Relaxed structures from a DFT study of a Si dangling bond (backed by two Si and one O) near the interface of HfSiO4 on Si(001)

They can include metastable forms and reference structures, such as a clean host or a free molecule. Learned potentials proposed many of the starting structures, and made any amorphous part.

A periodic cell (H3Hf19O88Si123, charge -1), relaxed in r2SCAN:
233
Lattice="10.8885 0 0 0 10.8885 0 -1.2979 0.0441 32.6726" pbc="T T T"
O 9.172 1.441 0.108
O 3.59 6.868 0.054
Si 1.773 3.37 0.29
Si 4.822 5.808 0.389
Si 5.641 10.237 0.456
Si 10.304 0.377 0.629
Si 8.059 2.53 0.616
Si 0.283 5.209 0.596
Si 7.439 8.657 0.63
Si 2.537 7.94 0.744
Si 3.677 4.123 1.628
Si 6.442 1.266 1.747
Si 9.28 4.223 1.73
Si 1.047 1.594 1.762
Si 6.417 6.902 1.787
Si 3.824 9.567 1.841
Si 9.173 9.614 1.874
Si 1.068 6.787 2.111
Si 5.068 2.739 3.007
Si 2.414 0.132 3.07
Si 7.838 5.524 3.076
Si 10.579 2.867 3.203
Si 10.526 8.242 3.231
Si 7.824 0.061 3.259
Si 2.499 5.411 3.299
Si 5.1 8.187 3.268
Si 6.468 4.116 4.416
Si 3.755 1.438 4.497
Si 9.213 1.464 4.546
Si 9.154 6.856 4.543
Si 1.061 9.639 4.49
Si 1.055 4.126 4.625
Si 3.79 6.831 4.639
Si 6.471 9.569 4.602
Si 5.097 0.073 5.9
Si 10.584 0.082 5.886
Si 2.408 2.743 5.939
Si 7.826 2.809 5.87
Si 5.179 5.458 5.91
Si 10.55 5.517 5.911
Si 2.391 8.25 5.896
Si 7.831 8.202 5.947
Si 6.484 1.43 7.245
Si 9.226 9.589 7.249
Si 1.043 1.396 7.308
Si 3.785 4.125 7.266
Si 9.193 4.146 7.275
Si 6.495 6.827 7.318
Si 1.025 6.887 7.258
Si 3.754 9.591 7.286
Si 7.847 0.053 8.599
Si -0.33 2.776 8.644
Si 5.143 2.778 8.631
Si 2.407 5.51 8.595
Si -0.32 8.234 8.632
Si 2.4 0.041 8.678
Si 7.861 5.485 8.685
Si 5.115 8.212 8.651
Si 3.796 1.424 9.997
Si 9.181 1.401 9.995
Si 1.068 4.15 9.979
Si 6.481 4.119 10.037
Si 3.739 6.847 10.011
Si 9.226 6.877 10.013
Si 1.035 9.553 10.031
Si 6.51 9.578 9.997
Si -0.349 0.033 11.35
Si 2.46 2.809 11.347
Si -0.284 5.514 11.345
Si 5.153 0.061 11.357
Si 7.819 2.726 11.397
Si 5.11 5.499 11.379
Si 2.391 8.192 11.41
Si 7.856 8.216 11.39
Si 1.077 1.405 12.608
Si 9.22 4.139 12.644
Si 6.467 6.855 12.745
Si 3.805 9.581 12.702
Si 6.456 1.376 12.825
Si 3.799 4.144 12.801
Si 1.04 6.824 12.804
Si 9.202 9.58 12.777
Si -0.255 2.779 13.915
Si 2.415 0.066 13.991
Si 7.826 5.422 14.029
Si -0.352 8.193 14.146
Si 5.144 8.269 14.131
Si 5.123 2.768 14.224
Si 2.441 5.495 14.189
Si 7.816 10.882 14.192
Si 9.287 1.466 15.275
Si 1.034 4.052 15.415
Si 9.061 6.841 15.424
Si 1.127 9.577 15.385
Si 3.646 1.399 15.502
Si 3.83 6.894 15.539
Si 6.58 4.089 15.568
Si 6.5 9.511 15.685
Si -0.163 0.202 16.582
Si -0.523 5.32 16.575
Si 5.598 5.892 16.706
Si 8.339 2.973 16.798
Si 2.709 8.547 16.825
Si 4.876 10.808 16.829
Si 1.985 2.451 16.891
Si 7.303 7.555 16.902
O 9.337 4.219 17.237
O 0.867 1.279 17.338
O 3.827 9.655 17.512
H 9.948 10.349 17.604
O 0.293 6.197 17.668
O 5.335 0.825 18.125
O 8.207 2.049 18.106
H 5.212 5.527 18.092
O 2.041 8.229 18.283
O 2.346 2.963 18.383
O 7.617 7.535 18.512
Hf 0.568 7.161 19.322
O 3.14 0.634 19.64
Si 4.773 0.994 19.631
O -0.31 0.438 19.847
O 9.904 8.559 19.781
Hf 3.187 9.411 19.938
Hf 8.836 1.712 19.973
Hf 1.51 2.093 20.022
O 9.803 5.879 20.022
O 4.147 7.719 20.058
O -0.116 3.261 20.172
O 7.5 0.384 20.315
O 5.078 2.434 20.272
O 4.342 5.027 20.292
O 1.951 6.233 20.298
Hf 8.22 7.279 20.394
O 1.263 9.191 20.375
O 8.322 3.627 20.459
Si -0.237 9.83 20.528
O 5.195 10.531 20.493
Si 9.706 4.386 20.746
Si 3.517 6.362 20.732
O 2.691 3.17 21.123
Si 4.238 3.606 21.066
O 7.59 8.983 21.293
Si 6.617 10.359 21.473
O 7.032 6.214 21.669
O 1.39 0.934 21.909
O 9.345 1.639 22.106
O 3.17 9.753 22.077
O -0.632 9.891 22.087
O 9.951 4.736 22.319
O 3.605 6.595 22.306
O 9.281 7.356 22.355
O 4.875 3.862 22.566
O 5.734 9.246 22.635
Si 2.671 0.29 22.748
O 6.926 0.573 22.674
O 3.812 1.369 22.975
Si 8.043 1.668 23.136
Si 9.645 6.04 23.248
Hf 7.341 7.997 23.231
Hf -0.177 0.37 23.346
O 7.41 3.134 23.357
Hf 6.547 5 23.37
Hf 4.135 8.176 23.373
O 5.723 6.96 23.927
O 8.229 5.917 24.075
O 2.131 7.897 24.136
O 1.849 10.862 24.119
O 0.007 6.212 24.222
Hf 4.479 2.705 24.317
O 8.927 0.999 24.369
O 7.861 9.15 24.672
O 5.67 1.342 25.034
Si 1.302 6.774 24.997
O -0.225 10.006 24.976
O 5.62 4.361 25.176
O 3.995 9.234 25.183
O 2.272 5.545 25.388
O 2.952 3.066 25.502
Hf 1.764 9.41 25.77
Hf 8.886 10.319 25.84
O 0.91 7.699 26.267
Si 2.437 4.314 26.446
Si 5.937 1.103 26.596
Si 4.563 9.267 26.709
O 7.478 0.691 26.933
O -0.999 1.15 26.999
O 5.709 8.179 27.065
O 5.084 10.734 27.087
O 1.275 10.665 27.216
O 5.647 2.491 27.324
Hf 5.752 4.426 27.271
O 1.136 4.171 27.366
O 9.027 9.149 27.415
O 3.66 4.634 27.5
O 3.197 9.047 27.539
O 7.677 4.719 27.766
Si 0.268 0.768 27.883
O 1.173 1.935 28.6
O 5.25 6.138 28.629
Si 5.867 7.632 28.615
Hf 8.444 1.09 28.719
O 9.522 3.121 28.934
Si 8.531 8.866 28.923
Si 8.683 4.556 29.025
O 7.447 7.648 28.99
O 3.557 0.708 29.115
O -0.549 0.231 29.213
O -0.885 5.535 29.202
Hf 0.582 3.919 29.31
O 5.343 3.832 29.5
O 7.874 10.237 29.468
O 4.981 8.534 29.599
Si 2.402 1.612 29.711
Hf 3.704 5.009 29.697
Hf 3.384 9.673 29.701
O 7.164 2.015 29.829
O 1.682 5.67 29.814
O -1.05 8.466 29.847
O 2.695 3.202 29.945
O 1.629 8.724 29.974
Si 6.575 3.376 30.434
O 7.761 4.508 30.373
Hf 0.212 6.969 30.459
O 1.645 0.629 30.784
Hf 0.227 10.087 30.791
O 0.45 3.342 31.329
O 4.06 5.465 31.573
O 3.897 10.188 31.579
O -0.821 6.001 31.819
H 6.561 8.306 31.931
O 6.061 3.207 31.953
O -1.139 10.758 31.989
O 0.359 8.437 32.111

A periodic cell (H3Hf19O88Si123, charge -1), relaxed in r2SCAN:
233
Lattice="10.8885 0 0 0 10.8885 0 -1.2979 0.0441 32.6726" pbc="T T T"
O 1.154 3.94 0.032
O 3.567 6.801 0.071
O 9.241 1.441 0.15
Si 2.349 2.77 0.377
Si 0.243 5.221 0.451
Si 4.784 5.733 0.465
Si 5.628 10.246 0.468
Si 8.098 2.509 0.64
Si 7.426 8.644 0.643
Si 10.372 0.381 0.706
Si 2.545 7.919 0.744
Si 9.317 4.196 1.735
Si 6.47 1.246 1.769
Si 3.738 4.056 1.816
Si 6.422 6.865 1.796
Si 3.834 9.534 1.862
Si 9.193 9.585 1.876
Si 1.112 1.501 1.96
Si 1.09 6.719 2.067
Si 5.15 2.702 3.114
Si 7.868 5.492 3.087
Si 2.436 0.025 3.193
Si 10.548 8.179 3.218
Si 7.851 0.03 3.276
Si 10.592 2.838 3.254
Si 2.512 5.401 3.349
Si 5.113 8.151 3.286
Si 6.532 4.083 4.477
Si 1.074 9.542 4.549
Si 3.792 1.387 4.554
Si 9.224 1.44 4.582
Si 9.177 6.822 4.559
Si 6.491 9.539 4.617
Si 1.069 4.106 4.663
Si 3.797 6.819 4.681
Si 5.13 0.033 5.949
Si 10.602 0.041 5.903
Si 7.86 2.772 5.934
Si 5.2 5.432 5.93
Si 10.567 5.49 5.947
Si 2.431 2.714 5.964
Si 2.411 8.204 5.969
Si 7.853 8.173 5.961
Si 1.064 1.362 7.326
Si 6.505 1.4 7.291
Si 3.807 4.096 7.29
Si 9.223 4.117 7.319
Si 1.041 6.843 7.308
Si 6.514 6.802 7.338
Si 3.774 9.564 7.332
Si 9.241 9.561 7.272
Si 7.87 0.022 8.632
Si 2.429 5.471 8.63
Si 2.419 0.022 8.71
Si -0.299 2.744 8.673
Si 5.158 2.753 8.663
Si 7.879 5.461 8.711
Si -0.304 8.209 8.659
Si 5.138 8.182 8.682
Si 3.811 1.405 10.028
Si 9.203 1.375 10.019
Si 1.091 4.117 10.013
Si 3.758 6.819 10.036
Si 9.241 6.856 10.039
Si 6.529 9.553 10.025
Si 6.497 4.097 10.061
Si 1.051 9.532 10.054
Si 5.172 0.04 11.379
Si 7.837 2.705 11.415
Si 2.48 2.785 11.38
Si -0.265 5.492 11.365
Si 5.128 5.476 11.403
Si 2.408 8.17 11.427
Si 7.874 8.194 11.416
Si -0.331 10.899 11.374
Si 1.091 1.384 12.629
Si 9.235 4.12 12.66
Si 3.819 9.561 12.717
Si 6.475 1.358 12.843
Si 3.817 4.126 12.825
Si 1.056 6.808 12.822
Si 6.482 6.836 12.764
Si 9.219 9.562 12.799
Si -0.241 2.762 13.929
Si 2.429 0.046 14.005
Si 7.843 5.406 14.044
Si 5.157 8.252 14.143
Si 5.141 2.75 14.241
Si 2.457 5.48 14.205
Si -0.333 8.178 14.165
Si 7.836 10.869 14.211
Si 9.306 1.454 15.295
Si 1.044 4.041 15.422
Si 9.076 6.827 15.437
Si 1.14 9.568 15.405
Si 3.655 1.385 15.51
Si 6.593 4.078 15.579
Si 3.845 6.878 15.554
Si 6.51 9.5 15.692
Si -0.141 0.199 16.608
Si -0.509 5.307 16.588
Si 5.613 5.88 16.718
Si 8.349 2.97 16.8
Si 2.725 8.533 16.83
Si 4.886 10.796 16.831
Si 2 2.449 16.894
Si 7.311 7.549 16.898
O 9.352 4.207 17.257
O 0.887 1.277 17.377
O 3.837 9.647 17.537
H 9.968 10.343 17.628
O 0.31 6.185 17.683
O 5.344 0.826 18.119
O 8.199 2.046 18.108
H 5.238 5.525 18.109
O 2.059 8.216 18.294
O 2.362 2.983 18.379
O 7.618 7.541 18.513
Hf 0.569 7.171 19.321
O 3.139 0.648 19.631
Si 4.771 1.005 19.617
O -0.32 0.455 19.847
O 9.902 8.569 19.782
Hf 3.183 9.421 19.904
Hf 8.829 1.725 19.965
Hf 1.505 2.102 19.994
O 9.798 5.89 20.018
O 4.142 7.736 20.096
O 5.078 2.451 20.243
O -0.125 3.269 20.159
O 7.499 0.391 20.308
O 4.323 5.049 20.267
O 1.934 6.254 20.331
Hf 8.225 7.294 20.381
O 1.26 9.219 20.357
O 8.311 3.641 20.453
Si -0.24 9.847 20.521
O 5.191 10.543 20.481
Si 9.699 4.393 20.731
Si 3.505 6.374 20.747
Si 4.232 3.623 21.027
O 2.69 3.175 21.105
O 7.589 8.996 21.284
Si 6.611 10.37 21.454
O 7.033 6.23 21.667
O 1.378 0.953 21.9
O 9.328 1.664 22.111
O 3.162 9.769 22.064
O -0.637 9.909 22.082
O 9.941 4.737 22.306
O 3.61 6.578 22.326
O 9.283 7.367 22.356
O 4.893 3.883 22.518
O 5.728 9.257 22.619
Si 2.659 0.303 22.731
O 6.908 0.584 22.66
O 3.825 1.363 22.935
Si 8.019 1.679 23.132
Si 9.648 6.043 23.233
Hf 7.337 8.014 23.214
Hf -0.189 0.395 23.335
Hf 4.121 8.201 23.339
O 7.349 3.128 23.372
Hf 6.54 5.042 23.354
O 5.726 6.977 23.914
O 2.076 7.995 24.035
O 8.238 5.914 24.069
O 1.845 10.904 24.117
Hf 4.556 2.693 24.228
O 0.032 6.193 24.189
O 8.903 1.006 24.362
O 7.839 9.159 24.668
Si 1.333 6.822 24.894
O 5.681 1.32 25.02
O -0.243 10.025 24.966
O 5.613 4.389 25.176
O 2.42 5.658 25.22
O 3.976 9.218 25.168
O 2.989 3.114 25.349
Hf 1.749 9.433 25.753
Hf 8.861 10.332 25.823
Si 2.514 4.394 26.232
O 0.952 7.682 26.212
Si 5.91 1.107 26.587
Si 4.525 9.274 26.7
O 7.446 0.697 26.928
O -1.053 1.175 26.968
O 1.063 4.278 26.969
O 5.649 8.168 27.069
O 5.063 10.736 27.075
Hf 5.704 4.434 27.248
O 1.192 10.631 27.231
O 5.609 2.503 27.302
O 3.589 4.631 27.446
O 8.973 9.168 27.414
O 3.145 9.112 27.512
O 7.627 4.72 27.751
Si 0.207 0.779 27.851
O 1.135 2.012 28.425
Si 5.789 7.666 28.634
Hf 8.406 1.106 28.701
O 5.18 6.159 28.658
Hf 0.602 4.087 28.822
O 9.563 3.201 28.9
Si 8.47 8.892 28.921
Si 8.65 4.599 29.003
O 7.375 7.686 29.008
O 3.573 0.861 29.062
O -0.919 5.605 29.075
O -0.597 0.307 29.208
O 5.263 3.829 29.535
O 7.831 10.27 29.468
Si 2.338 1.696 29.595
O 4.89 8.594 29.578
Hf 3.674 5.057 29.731
O 1.618 5.712 29.664
Hf 3.325 9.804 29.705
O 7.159 2.081 29.787
O -1.09 8.511 29.832
O 2.442 3.314 29.873
O 1.61 8.75 29.941
O 7.726 4.553 30.344
Si 6.544 3.408 30.441
Hf 0.182 7.024 30.428
O 1.629 0.59 30.562
Hf 0.186 10.095 30.77
O 3.971 5.388 31.607
O 3.862 10.251 31.581
O -0.974 6.139 31.736
H 6.543 8.289 31.941
O 6.1 3.193 31.968
O -1.077 10.792 32.035
O 0.4 8.439 32.082

A periodic cell (H3Hf19O88Si123, net moment 1 μB), relaxed in r2SCAN:
233
Lattice="10.8885 0 0 0 10.8885 0 -1.2979 0.0441 32.6726" pbc="T T T"
O 9.214 1.423 0.141
O 1.173 3.927 0.071
O 3.579 6.806 0.072
Si 4.822 5.771 0.424
Si 5.607 10.24 0.444
Si 0.23 5.227 0.451
Si 8.077 2.499 0.627
Si 7.41 8.641 0.621
Si 10.301 0.322 0.682
Si 2.264 2.852 0.702
Si 2.546 7.921 0.728
Si 9.307 4.18 1.722
Si 6.461 1.231 1.762
Si 6.434 6.867 1.796
Si 3.836 4.122 1.855
Si 3.833 9.523 1.858
Si 9.157 9.556 1.892
Si 1.023 1.385 2.007
Si 1.089 6.724 2.054
Si 5.169 2.677 3.137
Si 7.871 5.482 3.086
Si 10.541 8.166 3.221
Si 2.449 10.879 3.218
Si 7.832 0.02 3.281
Si 10.568 2.833 3.263
Si 5.111 8.143 3.283
Si 2.498 5.409 3.356
Si 6.54 4.08 4.489
Si 3.786 1.38 4.567
Si 9.21 1.421 4.59
Si 9.175 6.81 4.563
Si 1.063 9.522 4.563
Si 6.481 9.527 4.623
Si 1.068 4.09 4.662
Si 3.802 6.814 4.685
Si 10.596 0.029 5.911
Si 7.859 2.764 5.944
Si 5.199 5.422 5.936
Si 10.564 5.477 5.947
Si 5.124 0.02 5.956
Si 2.426 2.705 5.974
Si 2.406 8.189 5.977
Si 7.848 8.163 5.963
Si 1.057 1.352 7.332
Si 6.5 1.389 7.295
Si 3.804 4.088 7.294
Si 9.223 4.109 7.325
Si 1.036 6.829 7.312
Si 6.512 6.794 7.342
Si 9.235 9.549 7.277
Si 3.769 9.553 7.337
Si 7.865 0.012 8.636
Si 2.426 5.461 8.634
Si 2.414 0.011 8.713
Si -0.303 2.735 8.679
Si 5.154 2.743 8.665
Si 7.876 5.452 8.714
Si -0.309 8.198 8.662
Si 5.135 8.173 8.686
Si 3.807 1.395 10.03
Si 9.198 1.366 10.022
Si 1.088 4.108 10.016
Si 3.754 6.811 10.039
Si 9.236 6.846 10.043
Si 6.524 9.544 10.029
Si 6.494 4.088 10.062
Si 1.046 9.521 10.055
Si 5.168 0.031 11.381
Si 7.832 2.696 11.416
Si 2.476 2.776 11.381
Si -0.269 5.484 11.368
Si 5.125 5.467 11.404
Si 2.404 8.161 11.428
Si 7.87 8.186 11.418
Si -0.335 10.89 11.374
Si 1.086 1.375 12.629
Si 9.23 4.112 12.66
Si 3.814 9.552 12.717
Si 6.471 1.35 12.845
Si 3.813 4.118 12.825
Si 1.052 6.8 12.823
Si 6.478 6.827 12.764
Si 9.214 9.554 12.8
Si -0.246 2.753 13.928
Si 2.425 0.039 14.003
Si 7.838 5.398 14.043
Si 5.153 8.243 14.142
Si 5.137 2.743 14.239
Si 2.453 5.473 14.204
Si -0.338 8.17 14.165
Si 7.832 10.861 14.211
Si 9.301 1.447 15.296
Si 1.038 4.034 15.419
Si 9.072 6.82 15.435
Si 1.136 9.562 15.402
Si 3.652 1.377 15.506
Si 6.588 4.072 15.577
Si 3.841 6.87 15.552
Si 6.506 9.492 15.689
Si -0.144 0.192 16.608
Si -0.513 5.301 16.588
Si 5.609 5.873 16.718
Si 8.343 2.965 16.798
Si 2.72 8.527 16.826
Si 4.881 10.79 16.828
Si 1.997 2.443 16.888
Si 7.307 7.542 16.894
O 9.347 4.201 17.253
O 0.885 1.271 17.373
O 3.832 9.64 17.529
H 9.967 10.334 17.626
O 0.306 6.178 17.68
O 5.341 0.819 18.115
O 8.19 2.042 18.106
H 5.234 5.515 18.108
O 2.053 8.211 18.288
O 2.361 2.982 18.37
O 7.615 7.537 18.508
Hf 0.565 7.167 19.319
O 3.135 0.645 19.625
Si 4.768 1.001 19.612
O -0.33 0.454 19.843
O 9.896 8.566 19.78
Hf 3.178 9.417 19.894
Hf 8.823 1.727 19.962
Hf 1.501 2.101 19.983
O 9.793 5.888 20.017
O 4.14 7.734 20.083
O 5.074 2.449 20.236
O -0.133 3.265 20.153
O 7.496 0.391 20.311
O 4.32 5.048 20.26
O 1.931 6.255 20.33
Hf 8.223 7.293 20.374
O 1.254 9.218 20.35
O 8.305 3.641 20.458
Si -0.246 9.846 20.515
O 5.187 10.54 20.479
Si 9.696 4.391 20.73
Si 3.504 6.375 20.738
Si 4.227 3.621 21.017
O 2.685 3.172 21.095
O 7.583 8.992 21.282
Si 6.606 10.367 21.45
O 7.026 6.23 21.667
O 1.374 0.952 21.889
O 9.319 1.667 22.113
O 3.157 9.762 22.056
O -0.642 9.909 22.078
O 9.943 4.734 22.305
O 3.613 6.585 22.317
O 9.278 7.364 22.357
O 4.887 3.881 22.509
O 5.724 9.25 22.618
Si 2.655 0.299 22.715
O 6.901 0.574 22.663
O 3.825 1.354 22.923
Si 8.007 1.674 23.13
Si 9.646 6.039 23.232
Hf 7.334 8.009 23.208
Hf -0.194 0.402 23.32
Hf 6.532 5.045 23.336
Hf 4.12 8.2 23.337
O 7.316 3.111 23.382
O 5.723 6.971 23.915
O 2.076 7.997 24.036
O 8.233 5.902 24.064
O 1.839 10.903 24.101
Hf 4.571 2.673 24.21
O 0.029 6.195 24.192
O 8.895 1.006 24.361
O 7.834 9.148 24.671
Si 1.329 6.826 24.896
O 5.654 1.282 25.04
O -0.244 10.031 24.963
O 5.61 4.383 25.174
O 2.422 5.667 25.226
O 3.97 9.239 25.174
O 3.004 3.116 25.33
Hf 1.736 9.445 25.726
Hf 8.854 10.332 25.806
Si 2.514 4.386 26.214
O 0.949 7.694 26.21
Si 5.894 1.094 26.606
Si 4.524 9.276 26.701
O 7.435 0.683 26.938
O 1.056 4.264 26.941
O -1.055 1.187 26.97
O 5.666 8.183 27.059
O 5.035 10.74 27.138
Hf 5.702 4.424 27.217
O 1.246 10.699 27.185
O 5.602 2.496 27.314
O 8.993 9.181 27.408
O 3.574 4.612 27.452
O 3.158 9.079 27.533
O 7.62 4.709 27.74
Si 0.223 0.795 27.828
O 1.108 2.034 28.463
O 5.196 6.146 28.621
Si 5.822 7.648 28.609
Hf 8.417 1.097 28.691
Hf 0.589 4.117 28.792
O 9.562 3.213 28.905
Si 8.488 8.895 28.908
Si 8.635 4.602 28.996
O 7.406 7.672 28.984
O -0.937 5.619 29.066
O -0.567 0.273 29.181
O 3.446 0.848 29.156
O 5.236 3.816 29.544
O 7.843 10.266 29.468
O 1.614 5.757 29.627
O 4.938 8.554 29.593
Si 2.249 1.733 29.691
Hf 3.672 5.065 29.692
Hf 3.379 9.761 29.655
O 7.162 2.078 29.775
O -1.079 8.516 29.829
O 2.386 3.356 29.938
O 1.622 8.852 29.929
O 7.707 4.554 30.336
Si 6.532 3.4 30.426
Hf 0.165 7.036 30.41
O 1.468 0.831 30.791
Hf 0.207 10.149 30.783
O 3.988 5.418 31.576
O 3.82 10.248 31.567
O -0.959 6.103 31.721
H 6.547 8.278 31.929
O 6.089 3.184 31.957
O -1.138 10.732 32.03
O 0.413 8.432 32.059

A periodic cell (H3Hf19O88Si123, charge +1), relaxed in r2SCAN:
233
Lattice="10.8885 0 0 0 10.8885 0 -1.2979 0.0441 32.6726" pbc="T T T"
O 9.198 1.416 0.129
O 3.579 6.803 0.075
O 1.151 3.923 0.156
Si 0.19 5.268 0.449
Si 4.848 5.801 0.379
Si 5.598 10.23 0.425
Si 10.238 0.275 0.649
Si 8.06 2.497 0.611
Si 7.402 8.63 0.595
Si 2.545 7.924 0.714
Si 2.104 2.98 1.05
Si 9.29 4.174 1.711
Si 6.46 1.216 1.752
Si 6.446 6.858 1.79
Si 3.916 4.133 1.853
Si 3.839 9.506 1.854
Si 9.134 9.526 1.897
Si 0.977 1.267 2.03
Si 1.085 6.734 2.045
Si 7.87 5.471 3.091
Si 5.186 2.645 3.155
Si 10.538 8.158 3.228
Si 2.471 10.839 3.245
Si 7.822 0.005 3.277
Si 10.564 2.84 3.255
Si 2.476 5.395 3.347
Si 5.117 8.128 3.277
Si 6.55 4.065 4.496
Si 3.787 1.367 4.58
Si 9.218 1.388 4.582
Si 9.175 6.796 4.566
Si 1.063 9.496 4.578
Si 6.48 9.51 4.626
Si 1.069 4.071 4.67
Si 3.818 6.787 4.675
Si 10.603 0.011 5.919
Si 7.877 2.749 5.939
Si 5.205 5.401 5.942
Si 2.428 2.689 5.983
Si 10.563 5.465 5.951
Si 7.849 8.149 5.966
Si 2.411 8.155 5.974
Si 5.128 10.889 5.96
Si 1.06 1.336 7.338
Si 6.511 1.369 7.291
Si 3.808 4.073 7.3
Si 9.229 4.092 7.329
Si 1.041 6.808 7.317
Si 6.515 6.779 7.345
Si 3.774 9.53 7.335
Si 9.237 9.532 7.28
Si 2.43 5.445 8.64
Si 7.871 10.885 8.639
Si -0.298 2.72 8.685
Si 5.164 2.726 8.661
Si 7.879 5.437 8.715
Si -0.303 8.182 8.663
Si 5.14 8.157 8.689
Si 2.418 10.879 8.711
Si 3.815 1.377 10.025
Si 9.201 1.352 10.025
Si 1.093 4.093 10.021
Si 3.757 6.797 10.042
Si 9.241 6.831 10.043
Si 6.529 9.529 10.03
Si 6.497 4.073 10.063
Si 1.049 9.507 10.057
Si 5.173 0.017 11.382
Si 7.836 2.683 11.417
Si 2.484 2.761 11.38
Si -0.264 5.471 11.369
Si 5.129 5.454 11.404
Si 2.408 8.149 11.43
Si 7.875 8.172 11.418
Si -0.331 10.877 11.375
Si 1.091 1.364 12.628
Si 9.233 4.1 12.66
Si 3.817 9.541 12.717
Si 6.475 1.339 12.845
Si 3.817 4.106 12.825
Si 1.056 6.789 12.823
Si 6.482 6.816 12.764
Si 9.218 9.542 12.799
Si -0.243 2.743 13.926
Si 2.429 0.028 14.002
Si 7.843 5.388 14.042
Si 5.156 8.232 14.141
Si 5.142 2.733 14.238
Si 2.458 5.463 14.203
Si -0.334 8.16 14.164
Si 7.836 10.85 14.21
Si 9.303 1.438 15.294
Si 1.039 4.028 15.415
Si 9.074 6.812 15.433
Si 1.137 9.554 15.399
Si 3.654 1.371 15.503
Si 6.59 4.065 15.575
Si 3.843 6.862 15.552
Si 6.507 9.485 15.685
Si -0.143 0.184 16.606
Si -0.508 5.297 16.588
Si 5.611 5.865 16.717
Si 8.346 2.961 16.795
Si 2.722 8.522 16.824
Si 4.885 10.785 16.825
Si 1.998 2.437 16.882
Si 7.308 7.536 16.889
O 9.35 4.196 17.247
O 0.888 1.264 17.364
O 3.834 9.637 17.521
H 9.969 10.326 17.625
O 0.309 6.176 17.678
O 5.343 0.816 18.11
O 8.187 2.042 18.103
H 5.237 5.505 18.107
O 2.05 8.214 18.284
O 2.358 2.984 18.361
O 7.617 7.539 18.501
Hf 0.563 7.171 19.317
O 3.135 0.649 19.617
Si 4.768 1.006 19.606
O -0.336 0.462 19.84
O 9.893 8.572 19.778
Hf 3.175 9.424 19.892
Hf 8.819 1.736 19.961
Hf 1.5 2.108 19.977
O 9.792 5.895 20.014
O -0.136 3.27 20.149
O 4.141 7.742 20.073
O 5.074 2.456 20.225
O 7.492 0.402 20.313
O 4.318 5.058 20.251
O 1.93 6.265 20.331
O 1.251 9.225 20.345
Hf 8.225 7.303 20.367
O 8.302 3.65 20.46
Si -0.249 9.853 20.511
O 5.185 10.547 20.478
Si 9.696 4.398 20.728
Si 3.504 6.385 20.731
Si 4.226 3.629 21.004
O 2.685 3.179 21.087
O 7.581 8.999 21.279
Si 6.603 10.374 21.447
O 7.023 6.241 21.663
O 1.372 0.962 21.882
O 9.312 1.679 22.118
O 3.155 9.766 22.053
O -0.643 9.92 22.076
O 9.946 4.741 22.303
O 3.618 6.599 22.312
O 9.276 7.371 22.355
O 4.887 3.89 22.496
O 5.722 9.255 22.617
Si 2.654 0.305 22.705
O 6.897 0.573 22.668
O 3.829 1.356 22.915
Si 7.997 1.679 23.132
Si 9.646 6.045 23.229
Hf 7.334 8.016 23.203
Hf -0.197 0.419 23.309
Hf 6.529 5.06 23.319
Hf 4.12 8.208 23.336
O 7.284 3.104 23.391
O 5.723 6.978 23.915
O 2.076 8.01 24.037
O 8.232 5.902 24.057
O 1.835 10.914 24.09
Hf 4.595 2.668 24.19
O 0.029 6.205 24.192
O 8.889 1.016 24.365
O 7.835 9.147 24.676
Si 1.327 6.838 24.895
O -0.244 10.047 24.964
O 5.645 1.268 25.053
O 5.613 4.394 25.167
O 2.425 5.682 25.227
O 3.966 9.264 25.179
O 3.029 3.128 25.312
Hf 1.722 9.464 25.706
Hf 8.848 10.343 25.796
Si 2.524 4.389 26.194
O 0.947 7.71 26.209
Si 5.888 1.101 26.619
Si 4.524 9.295 26.701
O 7.429 0.68 26.949
O 1.064 4.254 26.921
O -1.051 1.202 26.981
O 5.679 8.215 27.057
Hf 5.711 4.436 27.189
O 1.277 10.739 27.17
O 5.013 10.761 27.177
O 5.614 2.51 27.32
O 3.574 4.615 27.448
O 9.007 9.207 27.411
O 3.168 9.072 27.549
O 7.623 4.728 27.731
Si 0.238 0.811 27.823
O 1.095 2.054 28.495
O 5.207 6.159 28.596
Si 5.838 7.66 28.599
Hf 8.425 1.105 28.686
Hf 0.588 4.14 28.768
O 9.565 3.238 28.904
Si 8.497 8.912 28.904
Si 8.633 4.623 28.987
O 7.421 7.684 28.977
O -0.939 5.645 29.057
O -0.543 0.273 29.181
O 3.386 0.861 29.224
O 5.229 3.827 29.545
O 7.855 10.28 29.48
Hf 3.678 5.084 29.647
O 1.619 5.795 29.596
O 4.962 8.551 29.605
Hf 3.4 9.76 29.616
Si 2.205 1.77 29.753
O 7.171 2.09 29.775
O -1.071 8.533 29.83
O 1.625 8.91 29.926
O 2.367 3.397 29.963
O 7.704 4.571 30.331
Si 6.532 3.413 30.413
Hf 0.163 7.052 30.379
Hf 0.226 10.186 30.79
O 1.399 0.953 30.906
O 4.005 5.446 31.546
O 3.794 10.245 31.562
O -0.938 6.08 31.703
O 6.085 3.194 31.949
H 6.553 8.267 31.909
O 0.42 8.434 32.047
O -1.17 10.692 32.027
